Relaxed surfaces of Pd2Cu (I4/mmm)

Miller indices refer to the conventional cell with roughly a = 2.7 Å, c = 11.3 Å. A slab's termination, or an adsorbate's site, needn't be the most stable one. Unless it was free, the lattice is the bulk crystal's, which may come from another functional.

A (103) slab (7 Cu and 14 Pd atoms), relaxed in r2SCAN:
21
Lattice="2.7335 0 0 -1.3667 6.8978 0 0 0 27.5714" pbc="T T F"
Pd 0 1.397 7.235
Cu 1.367 3.606 7.237
Pd 0.001 5.861 7.16
Cu 1.367 2.016 9.378
Pd 0.001 4.255 9.35
Pd 1.367 6.693 9.455
Pd 0 2.631 11.532
Cu 1.367 0.404 11.593
Pd 1.367 5.071 11.644
Pd 0 1.006 13.737
Pd 1.366 3.439 13.834
Cu 0 5.672 13.786
Pd 1.367 6.272 15.927
Pd 1.367 1.814 16.04
Cu 0 4.042 15.978
Pd 1.366 4.65 18.116
Pd 1.366 0.19 18.221
Cu -0.001 2.429 18.193
Cu -0.001 0.839 20.334
Pd 1.367 3.049 20.337
Pd -0.001 5.482 20.411

A (001) slab (3 Cu and 6 Pd atoms), relaxed in r2SCAN:
9
Lattice="2.7335 0 0 0 2.7335 0 0 0 28.8992" pbc="T T F"
Pd 0 0 7.163
Cu 1.367 1.367 8.899
Pd 0 0 10.671
Pd 1.367 1.367 12.69
Cu 0 0 14.45
Pd 1.367 1.367 16.21
Pd 0 0 18.228
Cu 1.367 1.367 20
Pd 0 0 21.736

A (102) slab (10 Cu and 20 Pd atoms), relaxed in r2SCAN:
30
Lattice="2.7335 0 0 0 12.3678 0 0 0 26.2073" pbc="T T F"
Pd 0 6.426 7.236
Cu 1.367 4.282 7.703
Pd 0 2.13 8.033
Pd 1.367 12.131 8.379
Cu 0 9.956 8.821
Pd 1.367 7.821 9.175
Pd 0 5.376 9.654
Cu 1.367 3.147 10.037
Pd 0 0.97 10.504
Pd 1.367 10.929 10.824
Cu 0 8.739 11.222
Pd 1.367 6.586 11.725
Pd 0 4.15 12.042
Cu 1.367 1.96 12.48
Pd 0 12.145 12.957
Pd 1.367 9.712 13.25
Cu 0 7.53 13.727
Pd 1.367 5.34 14.165
Pd 0 2.903 14.482
Cu 1.367 0.75 14.985
Pd 0 10.928 15.383
Pd 1.367 8.52 15.703
Cu 0 6.343 16.17
Pd 1.367 4.114 16.554
Pd 0 1.669 17.032
Cu 1.367 11.901 17.386
Pd 0 9.726 17.828
Pd 1.367 7.36 18.175
Cu 0 5.208 18.505
Pd 1.367 3.064 18.971

A (105) slab (9 Cu and 18 Pd atoms), relaxed in r2SCAN:
27
Lattice="2.7335 0 0 -1.3667 8.8016 0 0 0 29.076" pbc="T T F"
Pd 0 2.491 7.272
Cu 1.367 4.595 7.715
Pd 0 6.743 8.163
Pd 0 0.251 8.77
Cu 1.367 2.405 9.445
Pd 0 4.616 9.913
Pd 1.367 6.976 10.57
Cu 1.367 0.347 11.046
Pd 0 2.516 11.651
Pd 1.367 4.853 12.328
Cu 0 7.028 12.784
Pd 0 0.382 13.314
Pd 1.367 2.705 14.069
Cu 0 4.869 14.538
Pd 1.367 7.034 15.007
Pd 1.367 0.555 15.762
Cu 0 2.711 16.292
Pd 1.367 4.886 16.748
Pd 0 7.222 17.425
Cu 0 0.59 18.03
Pd 1.367 2.763 18.506
Pd 0 5.123 19.163
Cu 1.367 7.333 19.631
Pd 1.367 0.686 20.306
Pd 0 2.996 20.913
Cu 1.367 5.143 21.361
Pd 0 7.248 21.804

A (103) slab (4 Cu and 8 Pd atoms), relaxed in RPBE:
12
Lattice="2.7876 0 0 -1.3938 7.0455 0 0 0 21.1052" pbc="T T F"
Pd 0 1.418 7.222
Cu 1.394 3.687 7.225
Pd 0 5.999 7.162
Cu 1.394 2.068 9.411
Pd 0 4.364 9.388
Pd 1.394 6.842 9.503
Pd 0 2.714 11.603
Cu 1.394 0.442 11.694
Pd 1.394 5.192 11.717
Pd 0 1.092 13.883
Pd 1.394 3.557 13.944
Cu 0 5.868 13.881

A (103) slab with O added as an adsorbate (12 Cu, 1 O and 24 Pd atoms), relaxed in RPBE with the first 18 atoms held:
37
Lattice="-4.1814 7.0455 0 -4.1814 -7.0455 0 0 0 21.1052" pbc="T T F"
Pd -6.969 -1.047 5.912
Pd -4.181 -1.047 5.912
Pd -1.394 -1.047 5.912
Pd -4.181 -5.628 5.972
Cu -5.575 -3.358 5.975
Cu -2.788 -3.358 5.975
Pd -5.575 1.418 5.972
Pd -2.788 1.418 5.972
Cu -4.181 3.687 5.975
Pd -4.181 -2.682 8.138
Pd -5.575 4.364 8.138
Pd -2.788 4.364 8.138
Cu -6.969 2.068 8.161
Cu -4.181 2.068 8.161
Cu -1.394 2.068 8.161
Pd -5.575 -0.204 8.253
Pd -2.788 -0.204 8.253
Pd -4.181 6.842 8.253
Pd -4.181 -4.315 10.349
Cu -6.969 0.451 10.428
Cu -4.181 0.452 10.45
Cu -1.393 0.451 10.428
Pd -5.585 2.732 10.376
Pd -2.778 2.732 10.376
Pd -4.181 5.192 10.447
Pd -5.569 -1.834 10.488
Pd -2.794 -1.834 10.488
Pd -4.181 -5.967 12.61
Cu -7.022 -1.17 12.611
Cu -1.341 -1.17 12.611
Pd -5.582 1.083 12.617
Pd -2.781 1.083 12.617
Pd -5.638 -3.503 12.747
Pd -2.725 -3.503 12.747
Pd -4.181 3.539 12.688
Cu -4.181 -1.125 12.755
O -4.181 -2.674 13.856

A (103) slab with O added as an adsorbate (12 Cu, 1 O and 24 Pd atoms), relaxed in RPBE with the first 18 atoms held:
37
Lattice="-4.1814 7.0455 0 -4.1814 -7.0455 0 0 0 21.1052" pbc="T T F"
Pd -6.969 -1.047 5.912
Pd -4.181 -1.047 5.912
Pd -1.394 -1.047 5.912
Pd -4.181 -5.628 5.972
Cu -5.575 -3.358 5.975
Cu -2.788 -3.358 5.975
Pd -5.575 1.418 5.972
Pd -2.788 1.418 5.972
Cu -4.181 3.687 5.975
Pd -4.181 -2.682 8.138
Pd -5.575 4.364 8.138
Pd -2.788 4.364 8.138
Cu -6.969 2.068 8.161
Cu -4.181 2.068 8.161
Cu -1.394 2.068 8.161
Pd -5.575 -0.204 8.253
Pd -2.788 -0.204 8.253
Pd -4.181 6.842 8.253
Pd -5.58 2.7 10.339
Pd -2.783 2.7 10.339
Pd -4.181 -4.337 10.369
Cu -6.982 0.436 10.445
Cu -4.181 0.428 10.431
Cu -1.381 0.436 10.445
Pd -5.588 -1.853 10.494
Pd -2.775 -1.853 10.494
Pd -4.181 5.173 10.461
Cu -4.181 -1.213 12.642
Pd -5.561 1.062 12.606
Pd -2.803 1.062 12.606
Pd -4.182 -5.911 12.684
Pd -5.565 -3.525 12.679
Pd -2.798 -3.525 12.679
Cu -6.923 -1.26 12.721
Cu -1.441 -1.259 12.721
Pd -4.182 3.483 12.661
O -4.182 6.465 13.751

A (103) slab with O added as an adsorbate (12 Cu, 1 O and 24 Pd atoms), relaxed in RPBE with the first 18 atoms held:
37
Lattice="-4.1814 7.0455 0 -4.1814 -7.0455 0 0 0 21.1052" pbc="T T F"
Pd -6.969 -1.047 5.912
Pd -4.181 -1.047 5.912
Pd -1.394 -1.047 5.912
Pd -4.181 -5.628 5.972
Cu -5.575 -3.358 5.975
Cu -2.788 -3.358 5.975
Pd -5.575 1.418 5.972
Pd -2.788 1.418 5.972
Cu -4.181 3.687 5.975
Pd -4.181 -2.682 8.138
Pd -5.575 4.364 8.138
Pd -2.788 4.364 8.138
Cu -6.969 2.068 8.161
Cu -4.181 2.068 8.161
Cu -1.394 2.068 8.161
Pd -5.575 -0.204 8.253
Pd -2.788 -0.204 8.253
Pd -4.181 6.842 8.253
Pd -5.575 2.694 10.347
Pd -4.182 -4.355 10.355
Pd -2.787 2.691 10.355
Pd -5.575 -1.886 10.484
Pd -2.79 -1.873 10.462
Cu -6.985 0.417 10.463
Cu -4.166 0.417 10.463
Cu -1.394 0.421 10.464
Pd -4.179 5.172 10.462
Cu -6.964 -1.203 12.62
Cu -4.186 -1.203 12.62
Cu -1.394 -1.218 12.613
Pd -5.575 1.062 12.608
Pd -4.14 -6.007 12.732
Pd -5.575 -3.469 12.73
Pd -2.763 -3.499 12.678
Pd -2.83 1.038 12.732
Pd -4.206 3.546 12.678
O -1.394 1.91 13.862

A (103) slab with OH added as an adsorbate (12 Cu, 1 H, 1 O and 24 Pd atoms), relaxed in RPBE with the first 18 atoms held:
38
Lattice="-4.1814 7.0455 0 -4.1814 -7.0455 0 0 0 21.1052" pbc="T T F"
Pd -6.969 -1.047 5.912
Pd -4.181 -1.047 5.912
Pd -1.394 -1.047 5.912
Pd -4.181 -5.628 5.972
Cu -5.575 -3.358 5.975
Cu -2.788 -3.358 5.975
Pd -5.575 1.418 5.972
Pd -2.788 1.418 5.972
Cu -4.181 3.687 5.975
Pd -4.181 -2.682 8.138
Pd -5.575 4.364 8.138
Pd -2.788 4.364 8.138
Cu -6.969 2.068 8.161
Cu -4.181 2.068 8.161
Cu -1.394 2.068 8.161
Pd -5.575 -0.204 8.253
Pd -2.788 -0.204 8.253
Pd -4.181 6.842 8.253
Pd -4.181 -4.336 10.339
Pd -2.788 2.709 10.339
Cu -6.97 0.432 10.443
Cu -4.18 0.432 10.443
Cu -1.394 0.431 10.432
Pd -5.575 2.698 10.37
Pd -5.575 -1.85 10.482
Pd -2.797 -1.857 10.481
Pd -4.172 5.189 10.481
Pd -4.2 -5.95 12.606
Cu -1.394 -1.188 12.635
Pd -5.575 1.145 12.626
Pd -2.769 1.096 12.606
Pd -5.575 -3.527 12.653
Pd -2.777 -3.508 12.683
Cu -7.083 -1.219 12.701
Cu -4.067 -1.219 12.701
Pd -4.192 3.537 12.683
O -5.575 -0.683 13.956
H -5.575 -0.542 14.917

A (103) slab with OH added as an adsorbate (12 Cu, 1 H, 1 O and 24 Pd atoms), relaxed in RPBE with the first 18 atoms held:
38
Lattice="-4.1814 7.0455 0 -4.1814 -7.0455 0 0 0 21.1052" pbc="T T F"
Pd -6.969 -1.047 5.912
Pd -4.181 -1.047 5.912
Pd -1.394 -1.047 5.912
Pd -4.181 -5.628 5.972
Cu -5.575 -3.358 5.975
Cu -2.788 -3.358 5.975
Pd -5.575 1.418 5.972
Pd -2.788 1.418 5.972
Cu -4.181 3.687 5.975
Pd -4.181 -2.682 8.138
Pd -5.575 4.364 8.138
Pd -2.788 4.364 8.138
Cu -6.969 2.068 8.161
Cu -4.181 2.068 8.161
Cu -1.394 2.068 8.161
Pd -5.575 -0.204 8.253
Pd -2.788 -0.204 8.253
Pd -4.181 6.842 8.253
Pd -5.58 2.71 10.348
Pd -2.794 2.711 10.342
Pd -4.179 -4.359 10.396
Pd -5.569 -1.873 10.437
Cu -6.976 0.438 10.449
Cu -4.195 0.436 10.435
Pd -2.772 -1.847 10.501
Cu -1.396 0.44 10.452
Pd -4.195 5.198 10.477
Cu -6.908 -1.167 12.568
Cu -4.223 -1.165 12.624
Pd -5.595 1.112 12.631
Pd -2.851 1.133 12.595
Pd -4.216 -5.923 12.693
Pd -5.601 -3.457 12.687
Pd -2.823 -3.497 12.685
Pd -4.202 3.575 12.671
Cu -1.489 -1.197 12.751
O -0.751 -0.205 14.287
H -4.215 6.355 14.732

A (103) slab with OH added as an adsorbate (12 Cu, 1 H, 1 O and 24 Pd atoms), relaxed in RPBE with the first 18 atoms held:
38
Lattice="-4.1814 7.0455 0 -4.1814 -7.0455 0 0 0 21.1052" pbc="T T F"
Pd -6.969 -1.047 5.912
Pd -4.181 -1.047 5.912
Pd -1.394 -1.047 5.912
Pd -4.181 -5.628 5.972
Cu -5.575 -3.358 5.975
Cu -2.788 -3.358 5.975
Pd -5.575 1.418 5.972
Pd -2.788 1.418 5.972
Cu -4.181 3.687 5.975
Pd -4.181 -2.682 8.138
Pd -5.575 4.364 8.138
Pd -2.788 4.364 8.138
Cu -6.969 2.068 8.161
Cu -4.181 2.068 8.161
Cu -1.394 2.068 8.161
Pd -5.575 -0.204 8.253
Pd -2.788 -0.204 8.253
Pd -4.181 6.842 8.253
Pd -4.181 -4.335 10.343
Cu -6.971 0.434 10.435
Cu -4.181 0.443 10.439
Cu -1.392 0.434 10.435
Pd -5.58 2.71 10.35
Pd -2.783 2.71 10.35
Pd -5.558 -1.843 10.496
Pd -2.805 -1.843 10.496
Pd -4.181 5.183 10.459
Pd -4.181 -5.963 12.609
Cu -7.002 -1.187 12.627
Cu -1.361 -1.187 12.627
Pd -5.582 1.093 12.607
Pd -2.781 1.093 12.607
Pd -5.588 -3.52 12.67
Pd -2.774 -3.52 12.67
Pd -4.181 3.551 12.687
Cu -4.181 -1.188 12.757
O -4.181 -1.106 14.614
H -4.181 -0.195 14.957
